Relaxed structures from a DFT study of the etch step (*CH2)(*O)2SiF + H2O(g) → (*O)2SiF(OH) + *CH3 (H2O breaking the Si-C back bond; CH2 in place of one of the site's O neighbours) on α-cristobalite SiO2(101) with 4.9 single silanols per nm²

They can include metastable forms and reference structures, such as a clean host or a free molecule. Learned potentials proposed many of the starting structures, and made any amorphous part.

A slab (CFH17O62Si32), relaxed in r2SCAN+rVV10 with the first 40 atoms held:
113
Lattice="12.8567 0 0 -2.0524 12.6918 0 0 0 22.5" pbc="T T F"
H 7.08 2.814 6
H 3.353 5.987 6
H -0.375 9.16 6
H 8.755 12.333 6
H 1.73 0.184 6.474
H 10.859 3.357 6.474
H 7.132 6.53 6.474
H 3.405 9.703 6.474
O 5.86 1.102 7.332
O 2.133 4.275 7.332
O 11.262 7.448 7.332
O 7.535 10.621 7.332
Si 6.589 2.542 7.355
Si 2.862 5.715 7.355
Si -0.866 8.888 7.355
Si 8.264 12.061 7.355
Si 2.254 0.295 7.843
O 9.267 0.518 7.774
Si 11.383 3.467 7.843
O 5.539 3.691 7.774
Si 7.656 6.64 7.843
O 1.812 6.864 7.774
Si 3.929 9.813 7.843
O 10.941 10.037 7.774
O 0 2.816 7.898
O 9.129 5.989 7.898
O 5.402 9.162 7.898
O 1.675 12.335 7.898
Si 5.232 0.017 8.345
O 2.383 1.84 8.29
Si 1.505 3.19 8.345
O 11.512 5.013 8.29
Si 10.634 6.363 8.345
O 7.785 8.186 8.29
Si 6.907 9.536 8.345
O 4.058 11.358 8.29
O 7.806 2.577 8.414
O 4.078 5.75 8.414
O 0.351 8.923 8.414
O 9.481 12.096 8.414
Si 9.102 1.715 8.86
O 10.407 2.67 8.863
Si 5.378 4.89 8.853
O 6.678 5.849 8.862
Si 1.649 8.064 8.853
O 2.953 9.02 8.865
Si 10.779 11.239 8.851
O -0.774 12.192 8.864
O 5.244 0.65 9.826
O 1.557 3.869 9.806
O 10.67 7.029 9.812
O 6.9 10.164 9.834
O 5.205 4.294 10.347
O 8.899 1.146 10.365
O 1.45 7.493 10.351
O 10.574 10.675 10.352
O 0.173 2.178 11.207
O 9.141 5.437 11.211
O 1.71 11.673 11.226
Si 4.546 0.398 11.252
Si 0.905 3.619 11.252
Si 9.986 6.816 11.251
O 5.501 8.502 11.315
Si 6.255 9.932 11.293
O 3.533 1.613 11.577
O -0.144 4.797 11.59
O 9.009 8.053 11.585
O 5.226 11.133 11.634
Si 9.455 1.417 11.874
Si 5.693 4.494 11.88
Si 1.938 7.686 11.884
Si 11.073 10.885 11.877
O 10.941 0.789 12.028
O 9.621 3.016 12.119
O 7.176 3.894 12.123
O 3.405 7.057 12.1
O -0.332 10.219 12.092
O -1.606 12.449 12.244
Si 12.479 1.143 12.328
Si 8.716 4.336 12.324
O 5.785 6.057 12.254
O 2.059 9.252 12.27
O 5.694 0.412 12.392
O 2.066 3.658 12.38
O 11.144 6.781 12.381
Si 4.944 7.429 12.406
O 7.43 10.003 12.403
Si 1.205 10.617 12.357
Si 3.351 2.738 12.732
Si -0.392 5.918 12.736
O 4.662 3.679 12.829
O 0.88 6.911 12.836
Si 8.755 9.144 12.757
Si 4.947 12.232 12.79
O 10.012 10.157 12.857
C 8.401 0.643 13.188
H 9.09 0.09 13.836
H 7.98 1.449 13.801
O -0.194 1.829 13.799
O 8.948 4.965 13.81
O 1.391 11.318 13.819
O 5.071 8.029 13.902
O 2.976 2.006 14.139
H 9.863 4.951 14.127
O -0.756 5.187 14.146
F 4.514 11.432 14.105
H 0.703 1.791 14.16
H 5.954 8.206 14.245
O 8.423 8.404 14.165
H 3.315 1.114 14.273
H -0.381 4.313 14.3
H 8.789 7.528 14.318
H 2.202 11.095 14.289

A slab (CFH19O63Si32), relaxed in r2SCAN+rVV10 with the first 40 atoms held:
116
Lattice="12.8567 0 0 -2.0524 12.6918 0 0 0 22.5" pbc="T T F"
H 7.08 2.814 6
H 3.353 5.987 6
H -0.375 9.16 6
H 8.755 12.333 6
H 1.73 0.184 6.474
H 10.859 3.357 6.474
H 7.132 6.53 6.474
H 3.405 9.703 6.474
O 5.86 1.102 7.332
O 2.133 4.275 7.332
O 11.262 7.448 7.332
O 7.535 10.621 7.332
Si 6.589 2.542 7.355
Si 2.862 5.715 7.355
Si -0.866 8.888 7.355
Si 8.264 12.061 7.355
Si 2.254 0.295 7.843
O 9.267 0.518 7.774
Si 11.383 3.467 7.843
O 5.539 3.691 7.774
Si 7.656 6.64 7.843
O 1.812 6.864 7.774
Si 3.929 9.813 7.843
O 10.941 10.037 7.774
O 0 2.816 7.898
O 9.129 5.989 7.898
O 5.402 9.162 7.898
O 1.675 12.335 7.898
Si 5.232 0.017 8.345
O 2.383 1.84 8.29
Si 1.505 3.19 8.345
O 11.512 5.013 8.29
Si 10.634 6.363 8.345
O 7.785 8.186 8.29
Si 6.907 9.536 8.345
O 4.058 11.358 8.29
O 7.806 2.577 8.414
O 4.078 5.75 8.414
O 0.351 8.923 8.414
O 9.481 12.096 8.414
Si 1.649 8.062 8.849
Si 10.776 11.238 8.846
Si 9.105 1.716 8.861
O 10.408 2.673 8.862
Si 5.378 4.891 8.854
O 6.678 5.851 8.861
O 2.95 9.023 8.866
O -0.771 12.186 8.867
O 5.2 0.619 9.845
O 1.562 3.892 9.791
O 10.69 7.04 9.806
O 6.909 10.171 9.831
O 5.22 4.294 10.349
O 1.458 7.463 10.337
O 10.534 10.667 10.337
O 8.936 1.147 10.371
O 0.291 2.147 11.211
Si 0.948 3.623 11.248
O 9.176 5.434 11.189
Si 10.015 6.814 11.244
Si 4.591 0.45 11.328
O 5.503 8.533 11.318
Si 6.282 9.948 11.299
O 1.755 11.727 11.445
O -0.151 4.758 11.592
O 9.029 8.04 11.586
O 3.598 1.669 11.674
O 5.273 11.16 11.657
Si 11.088 10.847 11.843
Si 9.536 1.427 11.864
Si 5.739 4.518 11.87
Si 1.965 7.643 11.863
O 11.028 0.809 12.001
O -0.324 10.133 11.959
O 9.678 3.028 12.105
O 7.217 3.899 12.101
O 3.439 7.031 12.069
O 5.856 6.091 12.207
O 2.069 9.211 12.247
O -1.548 12.399 12.227
Si 12.574 1.117 12.325
O 2.12 3.74 12.348
Si 8.756 4.337 12.306
O 5.81 0.492 12.391
O 11.174 6.774 12.372
Si 4.971 7.431 12.389
O 7.468 10 12.399
Si 1.18 10.547 12.374
Si -0.374 5.892 12.729
Si 3.386 2.833 12.798
O 0.913 6.869 12.824
Si 8.782 9.129 12.759
Si 5.032 12.277 12.8
O 4.716 3.755 12.861
O 10.053 10.129 12.86
C 8.513 0.651 13.194
H 9.203 0.074 13.818
H 8.121 1.455 13.827
O -0.086 1.783 13.798
O 8.985 4.973 13.791
O 5.075 8.003 13.898
O 1.231 11.088 13.921
H 0.826 1.801 14.133
H 9.899 4.953 14.111
O -0.747 5.186 14.15
F 4.608 11.522 14.143
O 2.951 2.227 14.225
O 8.454 8.388 14.167
H -0.334 4.337 14.343
H 8.772 7.487 14.288
H 5.952 8.187 14.251
H 0.968 10.453 14.594
H 3.559 1.62 14.72
H 2.103 12.339 14.884
O 4.409 0.403 15.442
H 5.37 0.38 15.459

A slab (CFH19O63Si32), relaxed in r2SCAN+rVV10 with the first 40 atoms held:
116
Lattice="12.8567 0 0 -2.0524 12.6918 0 0 0 22.5" pbc="T T F"
H 7.08 2.814 6
H 3.353 5.987 6
H -0.375 9.16 6
H 8.755 12.333 6
H 1.73 0.184 6.474
H 10.859 3.357 6.474
H 7.132 6.53 6.474
H 3.405 9.703 6.474
O 5.86 1.102 7.332
O 2.133 4.275 7.332
O 11.262 7.448 7.332
O 7.535 10.621 7.332
Si 6.589 2.542 7.355
Si 2.862 5.715 7.355
Si -0.866 8.888 7.355
Si 8.264 12.061 7.355
Si 2.254 0.295 7.843
O 9.267 0.518 7.774
Si 11.383 3.467 7.843
O 5.539 3.691 7.774
Si 7.656 6.64 7.843
O 1.812 6.864 7.774
Si 3.929 9.813 7.843
O 10.941 10.037 7.774
O 0 2.816 7.898
O 9.129 5.989 7.898
O 5.402 9.162 7.898
O 1.675 12.335 7.898
Si 5.232 0.017 8.345
O 2.383 1.84 8.29
Si 1.505 3.19 8.345
O 11.512 5.013 8.29
Si 10.634 6.363 8.345
O 7.785 8.186 8.29
Si 6.907 9.536 8.345
O 4.058 11.358 8.29
O 7.806 2.577 8.414
O 4.078 5.75 8.414
O 0.351 8.923 8.414
O 9.481 12.096 8.414
Si 1.649 8.061 8.844
Si 9.104 1.716 8.862
O 10.407 2.672 8.862
Si 5.378 4.891 8.854
O 6.678 5.851 8.861
O 2.949 9.022 8.867
Si 10.781 11.239 8.853
O -0.773 12.193 8.863
O 5.194 0.632 9.842
O 1.547 3.901 9.785
O 10.675 7.039 9.808
O 6.913 10.171 9.829
O 1.443 7.431 10.316
O 8.922 1.155 10.374
O 5.214 4.303 10.351
O 10.603 10.675 10.359
O 0.206 2.201 11.206
Si 0.9 3.662 11.231
O 9.134 5.471 11.213
Si 9.986 6.845 11.245
Si 4.539 0.463 11.306
O 5.456 8.56 11.305
Si 6.248 9.969 11.283
O 1.654 11.763 11.372
O -0.179 4.82 11.559
O 9.016 8.09 11.569
O 5.248 11.198 11.599
O 3.571 1.706 11.651
Si 1.942 7.651 11.836
Si 9.476 1.447 11.882
Si 5.709 4.544 11.878
Si 11.078 10.904 11.891
O 10.969 0.837 12.057
O 9.629 3.05 12.109
O 7.181 3.927 12.136
O 3.409 7.035 12.074
O 2.068 9.235 12.132
O 5.829 6.12 12.203
O -0.337 10.225 12.164
O -1.593 12.469 12.238
Si 12.515 1.177 12.338
O 2.071 3.77 12.332
Si 8.722 4.366 12.326
O 5.723 0.45 12.408
O 11.14 6.812 12.381
Si 4.938 7.455 12.379
O 7.414 10.013 12.406
Si 1.217 10.579 12.38
Si -0.401 5.932 12.718
Si 3.341 2.866 12.774
O 0.881 6.918 12.816
Si 8.748 9.165 12.751
Si 4.973 12.265 12.788
O 4.666 3.793 12.858
O 9.994 10.194 12.86
C 8.424 0.677 13.197
H 7.993 1.481 13.806
O -0.118 1.865 13.8
O 8.967 4.995 13.812
H 9.111 0.129 13.851
O 5.033 8.039 13.886
O 1.553 11.019 13.93
H 0.804 1.893 14.107
H 9.885 4.978 14.119
O -0.755 5.193 14.127
F 4.582 11.405 14.076
O 2.876 2.259 14.193
H 5.909 8.248 14.23
O 8.43 8.409 14.153
H -0.377 4.318 14.272
H 8.772 7.518 14.278
H 2.274 10.487 14.289
H 3.477 1.674 14.722
H 2.056 12.448 14.939
O 4.391 0.536 15.45
H 4.162 0.347 16.364

A slab (CFH19O63Si32), relaxed in r2SCAN+rVV10 with the first 40 atoms held:
116
Lattice="12.8567 0 0 -2.0524 12.6918 0 0 0 22.5" pbc="T T F"
H 7.08 2.814 6
H 3.353 5.987 6
H -0.375 9.16 6
H 8.755 12.333 6
H 1.73 0.184 6.474
H 10.859 3.357 6.474
H 7.132 6.53 6.474
H 3.405 9.703 6.474
O 5.86 1.102 7.332
O 2.133 4.275 7.332
O 11.262 7.448 7.332
O 7.535 10.621 7.332
Si 6.589 2.542 7.355
Si 2.862 5.715 7.355
Si -0.866 8.888 7.355
Si 8.264 12.061 7.355
Si 2.254 0.295 7.843
O 9.267 0.518 7.774
Si 11.383 3.467 7.843
O 5.539 3.691 7.774
Si 7.656 6.64 7.843
O 1.812 6.864 7.774
Si 3.929 9.813 7.843
O 10.941 10.037 7.774
O 0 2.816 7.898
O 9.129 5.989 7.898
O 5.402 9.162 7.898
O 1.675 12.335 7.898
Si 5.232 0.017 8.345
O 2.383 1.84 8.29
Si 1.505 3.19 8.345
O 11.512 5.013 8.29
Si 10.634 6.363 8.345
O 7.785 8.186 8.29
Si 6.907 9.536 8.345
O 4.058 11.358 8.29
O 7.806 2.577 8.414
O 4.078 5.75 8.414
O 0.351 8.923 8.414
O 9.481 12.096 8.414
Si 1.649 8.062 8.849
Si 10.776 11.238 8.846
Si 9.105 1.716 8.86
O 10.407 2.673 8.862
Si 5.378 4.89 8.854
O 6.678 5.85 8.861
O 2.95 9.023 8.866
O -0.772 12.186 8.866
O 5.204 0.623 9.844
O 1.56 3.891 9.791
O 10.687 7.04 9.807
O 6.911 10.17 9.832
O 5.22 4.294 10.349
O 1.456 7.465 10.337
O 10.538 10.663 10.336
O 8.935 1.145 10.369
O 0.277 2.153 11.214
Si 0.943 3.625 11.249
O 9.174 5.436 11.195
Si 10.013 6.816 11.246
Si 4.583 0.443 11.321
O 5.507 8.528 11.318
Si 6.28 9.946 11.297
O 1.744 11.721 11.413
O -0.151 4.764 11.594
O 9.029 8.044 11.589
O 5.269 11.156 11.65
O 3.591 1.663 11.671
Si 11.087 10.849 11.843
Si 9.53 1.425 11.864
Si 5.736 4.514 11.872
Si 1.964 7.648 11.863
O 11.021 0.804 12.008
O -0.327 10.132 11.975
O 9.675 3.026 12.101
O 7.215 3.896 12.102
O 3.437 7.033 12.067
O 5.85 6.085 12.214
O 2.068 9.215 12.247
O -1.549 12.403 12.219
Si 12.567 1.117 12.326
O 2.117 3.735 12.349
Si 8.755 4.334 12.308
O 5.793 0.473 12.395
O 11.172 6.778 12.375
Si 4.969 7.429 12.389
O 7.463 10.001 12.402
Si 1.181 10.553 12.366
Si -0.374 5.898 12.73
Si 3.382 2.826 12.796
O 0.913 6.875 12.826
Si 8.78 9.133 12.76
Si 5.024 12.269 12.799
O 4.714 3.745 12.859
O 10.048 10.136 12.86
C 8.499 0.653 13.19
H 9.187 0.083 13.824
H 8.098 1.46 13.815
O -0.089 1.774 13.802
O 8.983 4.962 13.796
O 5.071 8.004 13.897
O 1.254 11.122 13.901
H 0.824 1.792 14.133
H 9.897 4.942 14.115
F 4.614 11.503 14.139
O 2.945 2.222 14.223
O -0.745 5.194 14.153
H 5.946 8.197 14.25
O 8.452 8.395 14.17
H 8.784 7.501 14.3
H -0.314 4.358 14.359
H 0.976 10.512 14.59
H 3.554 1.624 14.726
H 2.173 12.358 14.875
O 4.415 0.418 15.463
H 5.371 0.429 15.55

A slab (CFH19O63Si32), relaxed in r2SCAN+rVV10 with the first 40 atoms held:
116
Lattice="12.8567 0 0 -2.0524 12.6918 0 0 0 22.5" pbc="T T F"
H 7.08 2.814 6
H 3.353 5.987 6
H -0.375 9.16 6
H 8.755 12.333 6
H 1.73 0.184 6.474
H 10.859 3.357 6.474
H 7.132 6.53 6.474
H 3.405 9.703 6.474
O 5.86 1.102 7.332
O 2.133 4.275 7.332
O 11.262 7.448 7.332
O 7.535 10.621 7.332
Si 6.589 2.542 7.355
Si 2.862 5.715 7.355
Si -0.866 8.888 7.355
Si 8.264 12.061 7.355
Si 2.254 0.295 7.843
O 9.267 0.518 7.774
Si 11.383 3.467 7.843
O 5.539 3.691 7.774
Si 7.656 6.64 7.843
O 1.812 6.864 7.774
Si 3.929 9.813 7.843
O 10.941 10.037 7.774
O 0 2.816 7.898
O 9.129 5.989 7.898
O 5.402 9.162 7.898
O 1.675 12.335 7.898
Si 5.232 0.017 8.345
O 2.383 1.84 8.29
Si 1.505 3.19 8.345
O 11.512 5.013 8.29
Si 10.634 6.363 8.345
O 7.785 8.186 8.29
Si 6.907 9.536 8.345
O 4.058 11.358 8.29
O 7.806 2.577 8.414
O 4.078 5.75 8.414
O 0.351 8.923 8.414
O 9.481 12.096 8.414
Si 10.78 11.24 8.845
Si 9.101 1.713 8.864
O 10.406 2.669 8.863
Si 5.377 4.891 8.854
O 6.678 5.849 8.864
Si 1.649 8.066 8.85
O 2.954 9.019 8.866
O -0.774 12.193 8.864
O 5.257 0.647 9.829
O 1.562 3.868 9.806
O 10.636 7.024 9.82
O 6.924 10.163 9.829
O 1.437 7.503 10.35
O 10.584 10.658 10.337
O 8.904 1.128 10.364
O 5.191 4.311 10.352
O 0.191 2.169 11.209
O 1.761 11.635 11.217
Si 4.577 0.371 11.259
Si 0.923 3.608 11.256
O 9.194 5.401 11.269
Si 10.005 6.799 11.287
O 5.52 8.474 11.285
Si 6.284 9.901 11.28
O 3.554 1.57 11.603
O -0.122 4.782 11.611
O 5.235 11.086 11.62
O 9.01 8.01 11.679
Si -1.741 10.876 11.848
Si 9.471 1.368 11.878
Si 5.705 4.471 11.882
Si 1.96 7.666 11.872
O 10.969 0.75 11.995
O 3.43 7.027 12.031
O 9.625 2.964 12.141
O 7.184 3.857 12.071
O -0.293 10.192 12.051
O -1.552 12.439 12.205
Si 12.5 1.114 12.311
Si 8.72 4.285 12.347
O 5.798 6.028 12.304
O 2.104 9.227 12.294
Si 1.236 10.591 12.345
O 5.725 0.37 12.403
O 2.093 3.637 12.375
O 11.201 6.79 12.374
Si 4.963 7.403 12.374
O 7.448 9.964 12.395
Si 3.368 2.713 12.74
O 4.683 3.646 12.832
Si -0.358 5.91 12.753
O 0.929 6.89 12.844
Si 8.8 9.167 12.795
O 10.062 10.17 12.842
Si 4.979 12.183 12.782
C 8.447 0.557 13.193
H 8.061 1.346 13.849
O -0.184 1.761 13.801
O 1.384 11.3 13.81
H 7.089 12.651 13.801
O 8.849 4.862 13.856
O 5.19 7.985 13.876
H 0.724 1.769 14.137
H 4.885 8.872 14.084
F 4.523 11.317 14.064
O 2.979 1.999 14.153
H 9.737 5.03 14.194
O -0.713 5.201 14.172
H 3.318 1.109 14.298
H -0.378 4.311 14.323
O 8.66 8.591 14.307
H 2.214 11.14 14.27
H 7.924 7.996 14.483
H 8.491 10.492 15.249
O 8.33 11.444 15.278
H 9.206 11.834 15.343

A slab (CFH19O63Si32), relaxed in r2SCAN+rVV10 with the first 40 atoms held:
116
Lattice="12.8567 0 0 -2.0524 12.6918 0 0 0 22.5" pbc="T T F"
H 7.08 2.814 6
H 3.353 5.987 6
H -0.375 9.16 6
H 8.755 12.333 6
H 1.73 0.184 6.474
H 10.859 3.357 6.474
H 7.132 6.53 6.474
H 3.405 9.703 6.474
O 5.86 1.102 7.332
O 2.133 4.275 7.332
O 11.262 7.448 7.332
O 7.535 10.621 7.332
Si 6.589 2.542 7.355
Si 2.862 5.715 7.355
Si -0.866 8.888 7.355
Si 8.264 12.061 7.355
Si 2.254 0.295 7.843
O 9.267 0.518 7.774
Si 11.383 3.467 7.843
O 5.539 3.691 7.774
Si 7.656 6.64 7.843
O 1.812 6.864 7.774
Si 3.929 9.813 7.843
O 10.941 10.037 7.774
O 0 2.816 7.898
O 9.129 5.989 7.898
O 5.402 9.162 7.898
O 1.675 12.335 7.898
Si 5.232 0.017 8.345
O 2.383 1.84 8.29
Si 1.505 3.19 8.345
O 11.512 5.013 8.29
Si 10.634 6.363 8.345
O 7.785 8.186 8.29
Si 6.907 9.536 8.345
O 4.058 11.358 8.29
O 7.806 2.577 8.414
O 4.078 5.75 8.414
O 0.351 8.923 8.414
O 9.481 12.096 8.414
O 10.411 2.659 8.845
Si 10.77 11.242 8.849
Si 9.103 1.713 8.871
Si 5.374 4.89 8.857
O 6.678 5.841 8.858
Si 1.647 8.061 8.857
O 2.955 9.015 8.868
O -0.769 12.179 8.865
O 1.614 3.907 9.78
O 10.736 7.075 9.785
O 6.871 10.14 9.845
O 5.265 0.549 9.878
O 8.94 1.196 10.405
O 5.181 4.306 10.357
O 1.44 7.478 10.353
O 10.452 10.74 10.351
O 8.967 5.736 11.14
O 0.338 2.145 11.16
Si 1.026 3.602 11.237
Si 10.03 6.943 11.214
O 5.74 8.169 11.21
O 1.677 11.529 11.223
Si 4.595 0.204 11.304
Si 6.23 9.707 11.254
O 9.194 8.272 11.548
O -0.075 4.716 11.607
O 4.956 10.624 11.647
O 3.609 1.422 11.678
O 9.835 3.353 11.666
Si 9.574 1.742 11.822
Si 5.736 4.384 11.879
Si 1.911 7.646 11.895
Si 10.978 10.941 11.864
O 10.999 0.992 12.048
O 7.272 3.898 11.962
O -0.489 10.137 11.955
Si 8.771 4.479 12.134
O 3.424 7.121 12.064
O -1.595 12.478 12.25
Si 12.563 1.212 12.323
O 2.239 3.626 12.312
O 11.169 6.718 12.34
Si 1.017 10.546 12.343
Si 4.987 7.322 12.39
O 1.868 9.184 12.357
O 7.36 9.967 12.4
O 5.73 0.03 12.475
O 5.7 5.885 12.451
Si 3.433 2.621 12.746
Si -0.383 5.837 12.726
O 4.822 3.439 12.826
O 0.913 6.793 12.848
Si 8.758 9.226 12.767
O 9.903 10.351 12.926
Si 4.495 11.41 12.98
H 7.513 1.488 13.215
C 8.586 1.577 13.362
O 9.024 4.958 13.673
H 6.553 11.236 13.69
O -0.059 1.941 13.766
O 5.145 8.107 13.798
O 0.962 11.321 13.781
H 8.754 2.49 13.938
F 3.472 10.585 13.867
H 8.923 0.757 13.982
H 9.945 4.941 13.975
O 5.723 11.628 13.989
H 0.849 1.905 14.109
O -0.804 5.105 14.121
O 8.433 8.403 14.127
O 2.953 1.975 14.168
H 6.022 8.132 14.198
H 3.158 1.04 14.286
H -0.468 4.21 14.255
H 8.899 7.582 14.309
H 1.669 11.065 14.381

A slab (CFH19O63Si32), relaxed in r2SCAN+rVV10 with the first 40 atoms held:
116
Lattice="12.8567 0 0 -2.0524 12.6918 0 0 0 22.5" pbc="T T F"
H 7.08 2.814 6
H 3.353 5.987 6
H -0.375 9.16 6
H 8.755 12.333 6
H 1.73 0.184 6.474
H 10.859 3.357 6.474
H 7.132 6.53 6.474
H 3.405 9.703 6.474
O 5.86 1.102 7.332
O 2.133 4.275 7.332
O 11.262 7.448 7.332
O 7.535 10.621 7.332
Si 6.589 2.542 7.355
Si 2.862 5.715 7.355
Si -0.866 8.888 7.355
Si 8.264 12.061 7.355
Si 2.254 0.295 7.843
O 9.267 0.518 7.774
Si 11.383 3.467 7.843
O 5.539 3.691 7.774
Si 7.656 6.64 7.843
O 1.812 6.864 7.774
Si 3.929 9.813 7.843
O 10.941 10.037 7.774
O 0 2.816 7.898
O 9.129 5.989 7.898
O 5.402 9.162 7.898
O 1.675 12.335 7.898
Si 5.232 0.017 8.345
O 2.383 1.84 8.29
Si 1.505 3.19 8.345
O 11.512 5.013 8.29
Si 10.634 6.363 8.345
O 7.785 8.186 8.29
Si 6.907 9.536 8.345
O 4.058 11.358 8.29
O 7.806 2.577 8.414
O 4.078 5.75 8.414
O 0.351 8.923 8.414
O 9.481 12.096 8.414
O 10.412 2.658 8.844
Si 10.772 11.242 8.847
Si 9.103 1.713 8.87
Si 5.373 4.89 8.857
O 6.678 5.841 8.858
Si 1.645 8.061 8.852
O 2.955 9.013 8.87
O -0.768 12.18 8.864
O 1.626 3.915 9.776
O 10.711 7.074 9.79
O 5.272 0.539 9.884
O 6.89 10.122 9.852
O 1.412 7.476 10.342
O 10.468 10.735 10.347
O 8.943 1.186 10.401
O 5.17 4.309 10.357
O 0.361 2.136 11.133
Si 1.041 3.594 11.231
O 8.963 5.735 11.168
Si 10.029 6.94 11.237
O 5.739 8.151 11.218
O 1.7 11.498 11.213
Si 4.603 0.181 11.308
Si 6.265 9.678 11.263
O -0.065 4.695 11.611
O 9.208 8.27 11.601
O 4.992 10.611 11.644
O 3.616 1.391 11.697
O 9.836 3.345 11.651
Si 9.593 1.733 11.81
O 7.269 3.872 11.933
Si 5.739 4.371 11.875
Si 1.897 7.616 11.877
Si 11.005 10.945 11.853
O 11.024 0.983 12.013
O 3.411 7.074 12.008
O -0.468 10.126 11.95
Si 8.764 4.46 12.137
O -1.55 12.484 12.225
Si 12.585 1.206 12.296
O 2.253 3.609 12.305
O 11.183 6.687 12.338
Si 1.04 10.519 12.334
Si 4.965 7.291 12.37
O 1.888 9.152 12.364
O 7.374 9.926 12.425
O 5.7 5.87 12.461
O 3.679 12.686 12.491
Si -0.378 5.809 12.737
Si 3.441 2.604 12.75
O 4.831 3.419 12.822
O 0.918 6.772 12.848
Si 8.803 9.244 12.821
O 9.927 10.393 12.921
Si 4.533 11.397 12.97
H 7.551 1.466 13.227
C 8.626 1.551 13.36
O -0.051 1.94 13.74
O 8.95 4.876 13.693
H 6.569 11.193 13.725
O 5.179 8.03 13.803
O 1.015 11.302 13.77
H 8.803 2.461 13.939
F 3.548 10.49 13.85
H 8.973 0.726 13.968
H 9.846 5.054 14.01
O 5.742 11.615 13.997
H 0.851 1.905 14.096
O -0.768 5.08 14.137
H 4.493 8.615 14.136
O 2.961 1.972 14.177
H -0.496 4.158 14.231
H 3.172 1.04 14.308
O 8.695 8.524 14.257
H 1.668 10.996 14.404
H 7.919 7.991 14.451

A slab (CFH19O63Si32), relaxed in r2SCAN+rVV10 with the first 40 atoms held:
116
Lattice="12.8567 0 0 -2.0524 12.6918 0 0 0 22.5" pbc="T T F"
H 7.08 2.814 6
H 3.353 5.987 6
H -0.375 9.16 6
H 8.755 12.333 6
H 1.73 0.184 6.474
H 10.859 3.357 6.474
H 7.132 6.53 6.474
H 3.405 9.703 6.474
O 5.86 1.102 7.332
O 2.133 4.275 7.332
O 11.262 7.448 7.332
O 7.535 10.621 7.332
Si 6.589 2.542 7.355
Si 2.862 5.715 7.355
Si -0.866 8.888 7.355
Si 8.264 12.061 7.355
Si 2.254 0.295 7.843
O 9.267 0.518 7.774
Si 11.383 3.467 7.843
O 5.539 3.691 7.774
Si 7.656 6.64 7.843
O 1.812 6.864 7.774
Si 3.929 9.813 7.843
O 10.941 10.037 7.774
O 0 2.816 7.898
O 9.129 5.989 7.898
O 5.402 9.162 7.898
O 1.675 12.335 7.898
Si 5.232 0.017 8.345
O 2.383 1.84 8.29
Si 1.505 3.19 8.345
O 11.512 5.013 8.29
Si 10.634 6.363 8.345
O 7.785 8.186 8.29
Si 6.907 9.536 8.345
O 4.058 11.358 8.29
O 7.806 2.577 8.414
O 4.078 5.75 8.414
O 0.351 8.923 8.414
O 9.481 12.096 8.414
O 10.411 2.662 8.846
Si 9.104 1.714 8.859
Si 5.375 4.89 8.852
O 6.676 5.846 8.86
Si 1.648 8.055 8.855
O 2.949 9.021 8.869
Si 10.768 11.242 8.85
O -0.769 12.177 8.865
O 1.624 3.928 9.77
O 10.724 7.053 9.798
O 6.884 10.161 9.841
O 5.249 0.545 9.886
O 5.192 4.287 10.344
O 1.472 7.411 10.331
O 8.94 1.169 10.376
O 10.436 10.75 10.352
O 0.418 2.133 11.139
Si 1.03 3.621 11.222
O 8.967 5.708 11.185
Si 10.024 6.921 11.233
Si 4.549 0.27 11.316
O 5.539 8.405 11.258
Si 6.254 9.857 11.29
O 1.625 11.598 11.26
O -0.114 4.697 11.577
O 9.209 8.258 11.57
O 3.613 1.538 11.658
O 9.812 3.312 11.675
O 5.181 10.994 11.711
Si 9.611 1.692 11.774
O 11.063 0.984 11.936
Si 5.746 4.45 11.858
Si 1.899 7.609 11.881
O -0.496 10.122 11.924
Si 10.979 10.937 11.86
O 7.254 3.896 12.008
Si 8.767 4.442 12.169
O 3.406 7.106 12.158
O 1.83 9.163 12.249
Si 12.607 1.204 12.283
O 2.215 3.705 12.322
O 5.771 6 12.288
Si 1.003 10.532 12.324
O -1.556 12.468 12.252
O 11.158 6.694 12.365
Si 4.971 7.394 12.401
O 7.392 9.945 12.429
O 5.627 0.115 12.546
Si 3.431 2.724 12.745
Si -0.395 5.804 12.72
O 4.792 3.586 12.844
O 0.895 6.767 12.834
Si 8.78 9.22 12.789
O 9.929 10.344 12.939
Si 4.445 11.532 13.033
H 7.616 1.506 13.243
C 8.693 1.365 13.309
F 3.485 10.394 13.591
H 8.911 0.374 13.688
O -0.064 1.948 13.73
O 9.035 4.869 13.717
O 0.968 11.217 13.807
O 5.225 8.041 13.87
H 9.962 4.876 13.999
H 0.834 1.912 14.095
H 9.064 2.074 14.055
O -0.785 5.048 14.112
O 2.963 2.072 14.168
H -0.472 4.138 14.202
H 6.138 8.004 14.184
O 8.471 8.395 14.156
O 5.343 11.815 14.348
H 3.287 1.187 14.361
H 9.014 7.633 14.376
H 1.618 10.866 14.42
H 5.378 11.063 14.945
